Relaxed structures: amorphous SiO2/HfO2 with an oxide layer of 50% Ba and 50% Ti

Each slab has the added oxide between SiO2 below and HfO2 above. Learned potentials melted, quenched and relaxed it. DFT then relaxed only its middle, for up to 12 steps.

A slab (Ba4Hf24O108Si24Ti4), relaxed in r2SCAN:
164
Lattice="10.5 0 0 0 10.5 0 0 0 30" pbc="T T F"
O 2.996 5.014 5.419
O 5.366 3.873 5.82
O 5.246 6.572 5.76
Si 4.455 5.193 6.122
O 0.257 4.085 6.383
O 7.318 8.254 6.354
Si 1.819 4.564 6.487
O 7.016 1.911 6.559
O 10.146 8.079 6.708
Si 5.887 7.631 6.845
O 3.101 0.407 6.94
O 2.465 3.141 7.008
Si 5.922 2.995 7.08
O 4.772 8.794 7.097
O 1.563 6.036 7.15
Si 8.675 8.676 7.192
O 8.685 10.321 7.241
O 2.119 8.527 7.526
Si 8.118 1.306 7.593
Si 0.922 7.451 7.589
Si 3.167 1.871 7.688
O 9.255 2.443 7.704
Si 3.418 9.474 7.673
O 4.739 2.2 7.836
Si 10.026 3.853 7.837
O 4.248 5.209 7.78
O 6.521 4.073 8.171
O 9.201 5.213 8.237
O 6.17 6.789 8.218
O 8.483 7.932 8.618
Si 5.619 5.339 8.69
O 7.323 1.287 9.007
O 0.644 3.569 8.991
O 2.486 1.594 9.143
Si 9.276 6.598 9.136
O 0.328 7.123 9.082
O 3.622 9.763 9.276
Si 1.176 2.267 9.842
O 0.049 1.087 10.132
O 5.125 5.211 10.224
O 5.89 8.646 10.153
Si 4.934 9.858 10.393
Si 6.951 1.66 10.508
O 5.543 0.89 10.638
O 8.624 6.23 10.566
O 6.693 3.225 10.82
Ba 3.107 7.213 11.071
O 1.583 2.88 11.265
O 8.255 1.391 11.434
Si 9.72 0.721 11.507
Si 5.761 4.338 11.472
O 1.132 5.909 11.884
O 9.396 9.66 11.872
O 4.314 9.756 11.969
Si 8.115 6.126 12.105
O 6.614 5.465 12.261
O 4.571 3.707 12.354
O 0.148 1.256 12.725
Si 1.348 2.356 12.784
O 7.968 7.59 12.79
O 9.084 5.22 12.976
Si 8.323 9.145 12.994
O 6.936 9.978 12.983
O 2.788 1.752 13.234
Si 5.306 10.257 13.192
Ti 0.402 5.263 13.276
O 5.298 1.404 13.487
Si 4.174 2.587 13.499
O 3.148 7.33 13.531
O 0.957 3.558 13.744
O 8.959 9.314 14.514
Si 1.977 7.504 14.579
O 1.114 8.915 14.567
O 4.953 9.551 14.559
O 0.882 6.327 14.707
O 3.991 3.404 14.862
Ba 5.509 6.982 15.238
Si 10.325 9.387 15.476
O 0.129 0.446 15.822
O 2.746 7.598 16.05
Ba 6.963 0.252 16.121
O 7.49 4.997 16.06
Ba 3.128 10.344 16.269
O 8.757 2.211 16.806
Hf 3.433 3.438 16.79
O 10.154 8.662 16.892
O 1.821 2.294 16.976
O 4.24 5.398 17.049
O 4.82 2.008 17.059
O 5.357 8.936 17.085
Ti 7.932 3.824 17.191
Hf 0.085 1.433 17.506
Ti 2.673 6.456 17.457
O 1.633 4.967 17.616
O 1.246 10.388 18.4
O 6.571 3.722 18.538
O 9.239 4.178 18.54
O 9.287 0.078 18.634
O 1.335 7.324 18.621
O 6.518 0.277 18.735
O 3.844 7.123 18.832
O 6.396 7.121 18.839
O 3.93 0.178 18.899
O 3.939 3.644 18.879
O 9.313 7.259 18.89
Ti 10.424 9.028 18.91
Hf 0.046 5.67 19.026
Hf 5.348 8.989 19.019
Hf 5.221 1.862 19.1
Hf 5.295 5.447 19.148
O 1.488 2.098 19.939
Hf 2.429 0.29 20.215
Hf 8.002 0.283 20.256
Hf 8.03 3.661 20.322
Hf 7.867 7.225 20.302
Hf 2.608 3.649 20.401
O 1.519 5.4 20.384
Hf 2.557 7.369 20.4
O 1.366 9.023 20.447
O 6.732 2.055 20.475
O 6.81 5.352 20.525
O 6.832 9.002 20.478
O 9.224 1.999 20.748
O 3.971 8.873 20.746
O 9.321 9.04 20.67
O 3.949 1.947 20.791
O 9.361 5.439 20.762
O 4.072 5.451 20.775
O 2.866 0.225 22.421
O 8.117 0.225 22.41
O 2.867 3.703 22.419
O 8.117 3.702 22.411
O 2.879 7.213 22.416
O 8.13 7.213 22.406
O 0.147 0.215 22.616
O 5.395 0.215 22.616
O 0.147 3.708 22.617
O 5.396 3.708 22.615
O 0.157 7.212 22.607
O 5.406 7.213 22.604
Hf 4.279 1.962 22.907
Hf 9.53 1.961 22.9
Hf 4.291 5.461 22.898
Hf 9.543 5.46 22.893
Hf 4.29 8.963 22.899
Hf 9.543 8.962 22.892
Hf 1.62 0.213 24.007
Hf 6.873 0.214 23.999
Hf 1.622 3.708 24.006
Hf 6.874 3.708 23.999
Hf 1.628 7.21 24
Hf 6.88 7.211 23.991
O 0.473 1.961 24.43
O 2.916 1.964 24.388
O 5.725 1.963 24.428
O 8.167 1.963 24.379
O 0.483 5.465 24.424
O 2.925 5.461 24.37
O 5.735 5.466 24.42
O 8.175 5.46 24.362
O 0.483 8.958 24.423
O 2.924 8.964 24.372
O 5.736 8.96 24.422
O 8.175 8.965 24.36

A slab (Ba4Hf24O108Si24Ti4), relaxed in r2SCAN:
164
Lattice="10.5 0 0 0 10.5 0 0 0 30" pbc="T T F"
O 10.183 8.895 5.498
O 0.717 1.18 5.721
O 10.373 3.712 5.847
O 9.416 6.224 5.769
O 7.665 4.291 6.119
O 4.187 0.811 6.216
Si 0.645 10.102 6.193
O 5.076 3.48 6.261
Si 9.2 7.764 6.264
O 7.568 8.087 6.318
O 2.205 9.547 6.349
O 2.51 2.918 6.398
Si 9.216 4.729 6.423
Si 0.905 2.618 6.524
O 4.89 8.663 6.671
Si 3.995 2.358 6.79
O 5.842 6.102 6.828
Si 6.223 4.49 6.867
Si 3.746 9.859 6.89
Si 6.169 7.696 7.127
O 10.27 10.38 7.527
O 9.73 7.758 7.799
O 0.59 2.769 8.144
O 9.373 4.705 8.053
O 4.166 2.169 8.41
O 6.368 3.982 8.395
Si 9.988 9.17 8.54
O 3.679 10.112 8.51
O 6.127 0.39 8.692
O 6.428 7.874 8.75
Si 10.389 3.931 9.066
Si 4.596 0.791 9.173
O 0.977 9.071 9.161
O 8.571 9.499 9.217
O 4.185 4.8 9.444
O 1.228 4.782 9.483
Si 5.819 4.685 9.793
Si 7.197 10.157 9.864
Si 2.695 5.096 10.092
Si 6.759 7.479 10.237
O 9.462 3.404 10.254
O 2.568 6.758 10.316
O 8.269 6.976 10.282
Si 1.413 7.999 10.45
O 5.854 6.171 10.568
O 4.35 1.34 10.698
O 6.5 8.973 10.832
O 6.8 3.891 10.886
O 7.569 0.718 11.025
O 0.163 7.164 11.017
O 1.831 1.341 11.132
O 2.89 3.849 11.233
Si 3.15 2.217 11.425
Si 8.39 3.831 11.412
O 1.904 9.126 11.532
Si 9.177 6.846 11.626
O 10.182 0.145 11.84
Si 1.277 0.062 11.996
O 8.928 5.237 12.011
Ti 8.664 0.878 12.501
O 8.557 2.694 12.559
O 8.724 7.716 12.836
O 3.497 2.215 13.021
O 1.724 0.337 13.536
Ba 4.4 4.774 13.636
Si 2.906 1.219 14.21
O 8.744 0.432 14.274
O 4.111 0.229 14.606
O 6.582 4.218 14.721
O 0.112 4.565 14.717
O 2.576 5.907 14.718
Ba 8.545 6.155 14.85
O 6.545 10.162 15.222
O 2.405 2.148 15.419
Si 1.226 5.433 15.451
Si 8.142 10.144 15.622
Si 5.229 0.397 15.805
O 0.486 6.838 15.94
O 8.802 8.697 15.89
O 5.274 2.004 16.186
Ba 10.032 2.556 16.269
Ti 6.312 3.715 16.382
O 4.619 4.505 16.425
Ba 3.074 8.011 16.53
O 1.71 4.527 16.82
O 8.349 0.566 16.923
O 8.014 4.336 16.891
Hf 3.321 3.099 17.008
O 1.014 9.53 16.953
O 4.649 10.069 17.021
Ti 10.284 8.166 17.137
O 8.955 7.018 18.248
O 3.09 1.583 18.421
O 0.885 7.233 18.466
O 6.142 3.961 18.574
O 10.198 1.488 18.723
O 6.572 9.269 18.748
O 9.873 9.37 18.721
O 6.45 1.269 18.809
O 3.217 4.085 18.792
O 10.094 4.435 18.766
Hf 8.103 5.236 18.776
O 6.301 6.403 18.794
O 3.349 6.518 18.768
O 2.977 9.416 18.873
Hf 8.168 0.031 19.034
Hf 1.445 5.277 18.973
Hf 1.169 10.392 19.014
Hf 4.844 10.371 19.058
Ti 4.81 5.273 19.333
Hf 10.03 2.774 20.243
O 8.181 3.734 20.228
Hf 9.93 7.767 20.152
Hf 3.042 2.59 20.306
Hf 6.459 2.642 20.253
Hf 6.583 7.835 20.252
Hf 2.922 7.894 20.277
O 1.342 3.742 20.421
O 4.785 8.89 20.476
O 1.129 8.994 20.505
O 8.285 8.989 20.528
O 4.776 3.801 20.641
O 1.425 1.185 20.654
O 4.679 1.198 20.677
O 8.312 1.252 20.671
O 1.306 6.393 20.718
O 8.304 6.399 20.667
O 4.806 6.406 20.788
O 3.033 2.332 22.369
O 6.532 2.329 22.369
O 10.038 2.334 22.371
O 3.031 7.581 22.367
O 6.536 7.578 22.365
O 10.043 7.584 22.368
O 3.029 5.054 22.566
O 6.532 5.052 22.562
O 10.033 5.054 22.562
O 3.034 10.305 22.569
O 6.533 10.302 22.563
O 10.035 10.304 22.568
Hf 4.78 6.166 22.848
Hf 8.281 6.167 22.85
Hf 1.284 0.919 22.855
Hf 4.782 0.918 22.854
Hf 8.282 0.916 22.855
Hf 1.282 6.171 22.852
Hf 3.029 3.581 23.954
Hf 6.529 3.58 23.954
Hf 10.032 3.583 23.955
Hf 3.033 8.83 23.954
Hf 6.533 8.828 23.952
Hf 10.036 8.832 23.956
O 1.282 2.29 24.327
O 4.781 2.285 24.327
O 8.278 2.285 24.326
O 1.283 7.538 24.328
O 4.784 7.533 24.321
O 8.283 7.535 24.321
O 1.278 4.732 24.381
O 4.781 4.726 24.375
O 8.281 4.727 24.377
O 1.285 9.98 24.384
O 4.785 9.975 24.379
O 8.281 9.976 24.38

A slab (Ba4Hf24O108Si24Ti4), relaxed in r2SCAN:
164
Lattice="10.5 0 0 0 10.5 0 0 0 29" pbc="T T F"
O 1.71 0.561 5.048
O 2.025 3.406 5.175
O 2.77 6.049 5.437
O 9.518 6.581 5.427
O 8.828 3.955 5.486
O 10.242 9.147 5.521
O 4.935 7.755 5.55
O 2.35 8.626 5.555
Si 1.447 2 5.768
O 10.325 1.927 5.891
Si 1.227 9.735 5.891
O 7.623 1.511 5.996
Si 3.375 7.465 6.006
O 7.717 8.217 6.102
Si 2.111 4.739 6.151
Si 9.323 7.994 6.21
Si 8.882 2.516 6.263
Si 9.522 5.212 6.27
Si 6.15 8.318 6.522
O 0.576 4.932 6.649
O 5.924 9.937 6.614
Si 6.875 0.625 7.162
O 2.175 1.933 7.226
O 3.033 4.495 7.447
O 1.116 10.161 7.48
O 8.635 5.38 7.637
O 3.365 7.484 7.631
O 9.944 7.774 7.716
O 8.842 2.826 7.861
O 5.944 7.46 7.902
O 8.086 10.448 8.007
O 5.98 1.523 8.154
Si 1.67 0.915 8.378
Si 8.258 4.146 8.613
Si 4.543 7.228 8.72
O 6.67 3.954 8.836
O 0.059 1.172 8.997
Si 3.462 4.578 8.976
Si 9.248 0.234 9.175
Si 5.759 2.698 9.225
O 4.518 5.752 9.303
O 4.229 3.21 9.36
Si 9.805 7.726 9.358
O 2.66 0.847 9.578
O 4.331 8.394 9.755
O 9.678 9.281 9.774
O 0.637 6.989 9.94
O 2.231 4.875 9.977
O 8.789 4.392 10.145
O 8.583 6.955 10.162
O 8.373 0.951 10.38
O 6.018 10.176 10.48
O 6.122 2.192 10.728
Si 1.635 6.118 10.856
Si 5.074 9.004 11.019
Si 8.178 5.642 11.062
Si 6.931 0.819 11.153
O 6.638 5.476 11.462
O 2.735 7.102 11.509
Ba 3.476 1.979 11.743
O 5.886 7.94 11.87
O 3.867 9.518 12.016
O 0.969 5.289 12.074
O 8.941 5.546 12.546
O 1.434 0.971 12.554
Ba 9.592 1.868 12.602
O 7.135 0.691 12.71
Si 3.043 8.218 12.68
Ti 5.495 6.285 12.78
O 4.299 4.881 13.196
O 1.651 8.802 13.246
Si 10.419 5.272 13.278
Si 1.467 10.389 13.725
O 4.019 7.535 13.751
O 10.401 3.845 14.039
O 6.671 6.592 14.023
O 10.374 10.437 14.175
O 10.406 6.452 14.358
Ba 6.087 9.434 14.519
O 3.964 2.711 14.589
Si 3.881 4.34 14.703
Ti 8.439 6.552 14.664
O 2.659 0.088 14.789
O 2.318 4.73 15.168
O 8.47 8.281 15.189
Ti 9.62 9.673 15.654
Ti 0.79 3.715 15.805
O 4.877 4.973 15.788
O 8.261 5.469 15.944
Hf 3.417 1.505 16.121
O 1.427 2.12 16.069
Ba 1.922 7.228 16.163
O 4.942 0.168 16.441
O 8.436 0.238 16.367
O 0.575 9.524 16.661
O 10.257 4.163 17.166
O 3.851 3.058 17.491
Hf 5.036 4.852 17.776
O 10.004 6.782 17.832
O 6.89 3.987 17.915
Hf 8.525 5.345 18
O 3.499 6.219 17.962
O 6.645 6.458 17.984
O 3.051 0.711 18.13
O 10.215 1.416 18.167
O 6.721 1.409 18.255
Hf 8.447 0.318 18.435
Hf 5.199 10.497 18.438
Hf 1.149 10.441 18.474
O 7.023 9.379 18.684
O 1.78 8.57 18.877
O 4.659 8.716 19.172
O 9.855 9.51 19.207
Hf 3.288 2.517 19.485
O 1.644 3.622 19.464
Hf 6.845 2.867 19.617
O 4.954 3.744 19.643
O 8.751 3.952 19.565
Hf 3.232 7.283 19.602
Hf 6.545 7.608 19.568
Hf 10.38 7.593 19.563
Hf 10.408 2.763 19.663
O 8.456 6.703 19.965
O 1.439 1.133 20.128
O 4.888 1.149 20.084
O 8.46 1.416 20.144
O 1.443 6.432 20.172
O 5.027 6.4 20.179
O 3.229 2.432 21.761
O 6.729 2.439 21.766
O 10.223 2.436 21.755
O 3.238 7.68 21.756
O 6.744 7.687 21.76
O 10.228 7.682 21.751
O 3.236 10.405 21.948
O 10.231 10.408 21.945
O 3.234 5.153 21.956
O 6.733 5.16 21.963
O 10.233 5.154 21.952
O 6.734 10.409 21.955
Hf 1.482 1.02 22.234
Hf 4.984 1.023 22.246
Hf 8.482 1.027 22.24
Hf 1.483 6.266 22.238
Hf 4.984 6.271 22.245
Hf 8.486 6.275 22.242
Hf 3.23 3.682 23.348
Hf 10.229 3.683 23.344
Hf 3.235 8.934 23.338
Hf 6.739 8.937 23.344
Hf 10.234 8.936 23.334
Hf 6.731 3.689 23.352
O 1.474 2.386 23.709
O 4.977 2.389 23.722
O 8.482 2.394 23.718
O 1.484 7.639 23.704
O 4.989 7.64 23.715
O 8.494 7.643 23.717
O 1.481 4.83 23.772
O 4.978 4.832 23.776
O 8.483 4.837 23.773
O 1.485 10.08 23.759
O 4.984 10.08 23.768
O 8.487 10.087 23.766

A slab (Ba4Hf24O108Si24Ti4), relaxed in r2SCAN:
164
Lattice="10.5 0 0 0 10.5 0 0 0 30" pbc="T T F"
O 8.546 9.016 5.466
O 9.991 1.163 5.663
O 8.214 6.169 5.696
O 1.482 3.083 6.091
O 9.409 3.753 6.109
Si 7.879 7.685 6.229
Si 9.007 10.452 6.218
O 6.736 4.058 6.292
O 7.59 0.715 6.434
O 2.165 5.665 6.375
O 6.249 7.796 6.385
Si 10.462 2.546 6.452
Si 8.198 4.75 6.539
O 4.088 3.887 6.712
O 3.49 7.952 6.678
Si 2.477 4.132 6.859
O 5.176 10.099 6.901
Si 4.969 8.501 7.123
Si 5.566 3.624 7.34
Si 2.273 7.023 7.273
O 0.841 7.789 7.322
Si 6.334 0.602 7.453
O 9.816 9.944 7.543
O 5.664 2.043 7.653
O 8.616 7.689 7.667
O 10.492 2.224 8.035
Si 10.016 8.405 8.043
O 8.33 4.993 8.155
O 2.137 4.033 8.444
O 5.89 4.426 8.739
O 4.992 8.235 8.712
O 6.987 0.029 8.818
O 2.608 6.528 8.798
Si 7.31 4.896 9.419
Si 10.49 1.684 9.536
Si 2.416 5.141 9.568
O 10.113 8.211 9.622
O 0.876 0.365 9.742
O 8.939 1.456 9.916
O 2.564 9.024 9.983
Si 4.148 8.666 10.072
Si 7.696 0.488 10.194
O 3.665 4.501 10.349
O 7.197 6.289 10.258
O 0.634 2.737 10.561
O 7.953 3.891 10.556
O 1.193 5.285 10.622
O 4.789 10.06 10.659
Si 1.67 10.046 10.92
O 4.199 7.349 11.034
O 8.344 9.729 11.005
Si 9.597 8.68 11.064
O 6.615 1.176 11.165
Si 0.874 3.979 11.535
Si 5.074 0.846 11.653
O 4.454 2.386 11.762
Si 3.789 3.867 11.825
Si 7.582 6.612 11.822
O 0.412 9.309 11.768
O 8.947 7.476 11.915
O 2.516 0.335 11.996
Si 8.408 3.893 12.16
O 2.243 3.69 12.426
O 10.045 4.176 12.39
Si 4.746 6.722 12.422
O 6.279 7.309 12.47
O 4.589 5.096 12.579
O 7.792 5.297 12.718
O 8.015 2.716 13.104
O 5.19 0.247 13.157
O 4.058 7.498 13.665
Ba 8.051 0.453 13.94
Ti 4.885 9.165 14.108
Ba 1.906 1.23 14.338
O 6.466 8.914 14.804
O 3.738 9.582 15.39
O 10.027 1.529 15.475
O 3.424 4.335 15.695
O 8.721 7.123 15.7
Ba 8.962 4.769 15.956
Ba 3.29 6.816 16.311
O 3.378 1.539 16.365
Hf 7.485 8.265 16.508
O 8.53 10.117 16.511
Si 9.843 0.549 16.754
Ti 3.809 3.24 16.945
O 0.822 5.997 16.853
O 6.23 6.63 16.945
O 0.663 10.082 16.9
Ti 4.12 10.447 17.135
O 5.595 3.16 17.253
O 5.745 9.589 17.269
O 9.825 1.433 18.191
O 3.198 9.386 18.214
O 2.64 3.717 18.473
Ti 0.549 6.332 18.529
O 10.084 7.924 18.488
O 4.75 0.966 18.697
O 7.64 4.419 18.718
O 10.386 4.429 18.73
O 7.549 8.114 18.706
Hf 1.085 9.438 18.746
Hf 6.427 6.181 18.846
O 2.009 7.486 18.845
O 1.859 0.916 18.988
O 7.236 0.95 19.013
Hf 0.857 2.655 19.075
Hf 6.155 2.736 19.144
O 5.068 4.816 19.345
Hf 6.107 9.671 19.29
O 5.112 7.626 19.427
O 10.004 9.828 20.113
Hf 3.439 0.884 20.306
Hf 8.786 0.968 20.282
Hf 3.461 4.278 20.34
Hf 8.932 4.487 20.301
Hf 3.404 7.992 20.324
Hf 8.923 7.984 20.256
O 10.026 6.256 20.389
O 4.68 2.593 20.543
O 9.994 2.622 20.539
O 7.513 6.235 20.701
O 2.143 9.586 20.744
O 4.666 9.775 20.664
O 2.126 2.714 20.794
O 7.503 2.784 20.787
O 2.653 6.095 20.802
O 7.539 9.644 20.818
O 3.421 0.919 22.436
O 8.673 0.921 22.445
O 3.42 4.423 22.438
O 8.67 4.424 22.445
O 3.422 7.921 22.436
O 8.672 7.92 22.444
O 0.893 0.926 22.636
O 6.145 0.928 22.636
O 0.892 4.426 22.633
O 6.144 4.427 22.636
O 0.894 7.925 22.635
O 6.146 7.927 22.638
Hf 2.007 2.677 22.921
Hf 7.259 2.677 22.928
Hf 2.008 6.176 22.921
Hf 7.26 6.176 22.93
Hf 2.009 9.675 22.921
Hf 7.261 9.677 22.929
Hf 4.672 0.925 24.021
Hf 9.925 0.925 24.028
Hf 4.673 4.425 24.022
Hf 9.925 4.425 24.027
Hf 4.673 7.926 24.023
Hf 9.925 7.925 24.027
O 0.571 2.677 24.449
O 3.378 2.674 24.392
O 5.819 2.676 24.449
O 8.629 2.677 24.401
O 0.572 6.175 24.448
O 3.379 6.177 24.393
O 5.819 6.175 24.45
O 8.63 6.177 24.403
O 0.571 9.677 24.448
O 3.379 9.673 24.394
O 5.819 9.678 24.449
O 8.631 9.673 24.402

A slab (Ba4Hf24O108Si24Ti4), relaxed in r2SCAN:
164
Lattice="10.5 0 0 0 10.5 0 0 0 29" pbc="T T F"
O 1.194 2.421 5.033
O 9.444 0.815 5.393
O 1.853 4.984 5.416
O 3.773 2.955 5.458
O 1.628 7.661 5.511
O 3.962 6.274 5.737
O 5.391 8.342 5.667
O 7.312 9.922 5.692
O 5.031 0.62 5.807
Si 2.246 3.444 5.751
O 1.341 10.381 5.812
Si 0.433 1.247 5.855
O 9.752 8.802 5.981
Si 2.404 6.354 6.106
O 6.418 5.698 6.238
Si 0.856 8.887 6.249
Si 8.786 10.09 6.244
Si 5.823 9.786 6.281
Si 4.861 2.137 6.365
O 6.269 3.005 6.377
Si 5.295 6.881 6.381
Si 6.443 4.4 7.23
O 2.088 3.343 7.35
O 0.125 1.775 7.358
O 2.34 6.485 7.735
O 1.108 8.76 7.847
O 4.353 1.982 7.917
O 5.719 9.681 7.909
O 8.699 10.322 7.86
O 5.27 7.155 7.982
O 5.158 4.375 8.226
Si 0.986 2.712 8.338
O 7.704 4.504 8.261
Si 1.553 7.498 8.748
Si 5.941 8.342 8.838
Si 4.535 3.128 9.036
O 0.121 3.906 8.986
O 0.249 6.612 9.2
O 7.503 8.445 9.291
Si 8.196 9.959 9.335
O 1.499 1.734 9.519
O 3.197 3.758 9.646
O 7.091 0.551 9.827
Si 7.758 4.558 9.897
Si 0.132 5.193 9.938
O 2.441 7.589 10.088
O 5.022 8.735 10.139
O 5.429 2.521 10.257
O 9.428 10.097 10.322
O 7.963 3.03 10.438
O 6.443 5.272 10.498
O 9.108 5.238 10.57
Si 6.853 1.87 10.701
O 3.314 0.328 10.755
Si 2.031 1.309 10.988
O 1.292 4.843 11.032
Si 2.76 4.103 11.161
Si 4.271 9.592 11.286
O 0.627 8.648 11.411
Si 1.993 7.855 11.669
Si 10.228 9.935 11.738
O 0.793 0.703 11.841
O 2.467 2.65 11.843
O 4.003 4.886 11.816
Si 5.571 5.43 11.922
O 3.261 8.716 12.204
O 7.054 1.579 12.285
O 5.342 10.159 12.366
O 5.645 6.886 12.472
O 1.67 6.691 12.715
O 6.394 4.365 12.882
O 9.258 9.817 12.969
Ba 9.139 3.874 13.198
Si 6.153 0.694 13.359
Ba 7.388 8.031 13.725
O 5.118 1.772 14.024
O 1.251 8.953 14.193
Ti 5.951 3.414 14.427
Ti 1.299 7.28 14.492
O 6.892 10.374 14.489
O 9.987 5.989 14.695
O 7.564 3.193 14.994
O 2.994 7.077 15.163
Ba 3.566 9.896 15.226
O 5.026 4.561 15.477
Ba 9.782 10.241 15.537
O 5.586 7.822 16.144
O 1.586 0.744 16.168
Hf 4.419 6.242 16.232
O 8.311 7.771 16.27
Ti 9.585 6.493 16.395
O 0.587 7.649 16.356
O 8.454 5.405 17.552
O 3.019 5.95 17.745
Hf 6.813 8.175 17.765
O 2.866 9.402 17.818
O 2.886 2.693 17.932
O 5.718 5.918 17.942
O 8.042 9.913 17.891
O 8.091 2.376 18.03
O 5.68 2.461 18.038
O 0.377 2.652 18.033
O 0.378 5.93 18.03
O 5.613 9.852 17.984
Hf 1.645 0.903 18.073
O 0.309 9.614 18.087
Hf 1.521 7.901 18.243
Hf 6.957 4.137 18.297
Hf 1.692 4.262 18.434
Ti 6.916 0.876 18.572
O 8.354 7.686 19.189
Hf 4.205 9.518 19.435
Hf 4.243 2.536 19.469
Hf 9.506 2.489 19.521
Hf 9.429 5.963 19.493
Hf 4.328 6.078 19.512
Hf 9.402 9.556 19.493
O 3.142 0.778 19.574
O 3.062 7.711 19.663
O 8.283 4.274 19.812
O 3.103 4.366 19.829
O 5.62 7.843 19.773
O 0.296 0.831 19.925
O 8.242 0.784 19.919
O 5.636 4.291 19.922
O 0.302 7.782 19.925
O 5.632 0.835 19.995
O 0.351 4.287 19.99
O 4.448 2.551 21.613
O 9.698 2.553 21.612
O 4.447 6.054 21.612
O 9.697 6.055 21.61
O 4.447 9.552 21.611
O 9.697 9.555 21.61
O 1.726 2.546 21.808
O 6.976 2.547 21.808
O 1.726 6.044 21.807
O 6.976 6.045 21.81
O 1.726 9.546 21.807
O 6.975 9.546 21.807
Hf 0.612 0.796 22.096
Hf 5.862 0.795 22.095
Hf 0.613 4.296 22.096
Hf 5.863 4.297 22.097
Hf 0.613 7.796 22.094
Hf 5.863 7.796 22.096
Hf 3.198 2.545 23.198
Hf 8.449 2.546 23.197
Hf 3.198 6.045 23.197
Hf 8.449 6.046 23.196
Hf 3.199 9.544 23.195
Hf 8.449 9.546 23.196
O 2.054 0.795 23.622
O 4.494 0.797 23.568
O 7.304 0.796 23.62
O 9.744 0.801 23.569
O 2.053 4.294 23.622
O 4.493 4.3 23.569
O 7.303 4.296 23.624
O 9.744 4.301 23.566
O 2.053 7.794 23.62
O 4.494 7.8 23.569
O 7.304 7.796 23.621
O 9.744 7.801 23.567

A slab (Ba4Hf24O108Si24Ti4), relaxed in r2SCAN:
164
Lattice="10.5 0 0 0 10.5 0 0 0 29" pbc="T T F"
O 4.05 3.231 5.083
O 6.595 4.036 5.156
O 1.349 4.02 5.335
O 7.47 6.649 5.346
O 6.12 1.372 5.493
O 5.039 7.69 5.501
O 3.249 5.728 5.566
Si 5.555 2.891 5.668
O 6.96 9.418 5.703
Si 2.902 4.169 5.816
O 9.084 4.483 5.754
Si 7.578 5.099 5.92
Si 6.583 7.89 5.982
O 8.576 0.774 6.174
Si 0.034 3.964 6.32
Si 3.808 7.034 6.33
Si 7.029 0.372 6.429
O 2.605 8.134 6.44
O 0.008 2.388 6.708
O 0.534 10.145 6.672
Si 9.966 0.881 6.984
O 5.448 2.96 7.274
Si 1.488 8.949 7.325
O 2.979 3.756 7.407
O 0.316 5.029 7.511
O 6.995 5.216 7.455
O 6.71 7.757 7.607
O 4.504 6.445 7.704
O 0.514 7.755 7.881
O 6.599 0.377 8.053
Si 4.164 3.02 8.231
Si 6.077 6.374 8.174
O 2.411 9.719 8.411
O 9.461 0.794 8.514
Si 0.559 6.25 8.522
O 3.743 1.508 8.639
O 2.012 5.894 9.214
Si 3.362 0.117 9.378
O 4.228 4.043 9.487
O 9.891 6.244 9.628
O 4.775 9.863 9.581
Si 6.328 10.349 9.572
O 6.142 6.442 9.747
Si 9.914 1.296 9.963
O 7.093 8.955 9.95
O 0.996 1.463 10.111
O 9.341 2.832 10.123
Si 3 4.948 10.108
O 6.632 1.044 10.681
Si 6.757 7.575 10.751
O 2.079 3.87 10.928
O 2.917 0.384 10.986
O 9.352 0.266 11.08
Si 9.559 6.685 11.149
O 3.731 5.877 11.177
O 7.958 6.675 11.365
O 10.057 8.206 11.382
Ti 1.785 2.239 11.646
O 3.067 8.347 11.559
Ti 9.428 3.637 11.712
O 5.611 7.677 11.897
Si 6.744 1.849 12.142
O 10.01 5.403 12.059
Si 4.037 7.164 12.093
Si 9.299 9.487 12.087
O 7.781 3.135 12.255
Si 3.17 9.808 12.259
O 7.787 9.018 12.383
O 5.312 2.504 12.483
O 0.196 2.651 12.551
O 4.669 10.06 12.735
O 2.876 2.248 13.114
O 7.216 0.881 13.355
Ti 6.357 9.704 13.396
O 2.031 9.984 13.371
O 10.019 9.876 13.483
O 3.959 6.753 13.605
Si 4.36 2.426 13.823
O 0.856 7.558 13.821
Ba 1.818 5.364 13.984
Ba 6.323 6.1 14.222
Si 0.852 9.082 14.165
O 4.417 3.883 14.554
O 6.487 8.749 14.8
O 4.787 1.273 14.854
Ba 9.774 1.187 15.722
O 0.654 9.484 15.722
O 3.226 9.653 16.215
O 2.57 5.431 16.358
Ti 3.923 0.726 16.514
O 2.929 2.33 16.512
Hf 4.13 4.287 16.564
O 5.748 5.669 16.557
Ba 6.866 9.07 17.357
Hf 1.587 9.143 17.598
O 5.433 0.78 17.703
O 0.449 7.338 17.741
O 0.497 0.708 17.762
O 8.297 0.697 17.876
O 5.613 3.612 18.004
O 8.185 3.75 18.035
O 0.553 3.909 18.008
O 8.174 7.016 17.982
O 2.926 7.553 18.12
O 2.907 0.398 18.298
O 3.09 4.027 18.338
Hf 6.995 5.429 18.284
Hf 1.684 5.77 18.312
Hf 6.934 2.092 18.542
Hf 1.751 2.238 18.459
O 0.305 9.215 19.321
Hf 9.57 7.489 19.442
O 5.396 9.043 19.363
Hf 9.619 0.38 19.521
O 5.405 5.78 19.478
Hf 9.633 3.922 19.603
Hf 4.349 0.257 19.689
O 0.156 5.73 19.742
Hf 4.13 7.502 19.708
Hf 4.433 3.849 19.776
O 0.241 2.15 19.863
O 5.537 2.042 20.006
O 8.381 9.182 20.01
O 8.218 2.135 20.102
O 3.001 2.225 20.11
O 8.123 5.463 20.068
O 2.894 5.736 20.107
O 3.025 9.187 20.219
O 4.141 0.409 21.766
O 9.389 0.41 21.759
O 4.138 3.905 21.767
O 9.387 3.907 21.762
O 4.136 7.404 21.761
O 9.385 7.405 21.755
O 1.604 7.407 21.95
O 6.856 7.405 21.949
O 1.611 0.409 21.96
O 6.858 0.405 21.957
O 1.608 3.906 21.961
O 6.857 3.904 21.959
Hf 7.973 2.155 22.244
Hf 2.722 5.658 22.244
Hf 7.972 5.656 22.238
Hf 2.722 9.155 22.242
Hf 7.972 9.155 22.236
Hf 2.725 2.158 22.251
Hf 0.135 0.405 23.347
Hf 0.133 3.906 23.35
Hf 0.133 7.406 23.342
Hf 5.385 7.403 23.345
Hf 5.386 0.403 23.351
Hf 5.385 3.904 23.352
O 4.087 2.159 23.73
O 9.336 2.158 23.722
O 4.086 5.659 23.722
O 9.335 5.661 23.718
O 4.088 9.154 23.717
O 9.337 9.157 23.712
O 1.278 2.157 23.774
O 6.53 2.153 23.771
O 1.277 5.659 23.768
O 6.53 5.657 23.766
O 1.279 9.153 23.767
O 6.531 9.152 23.767
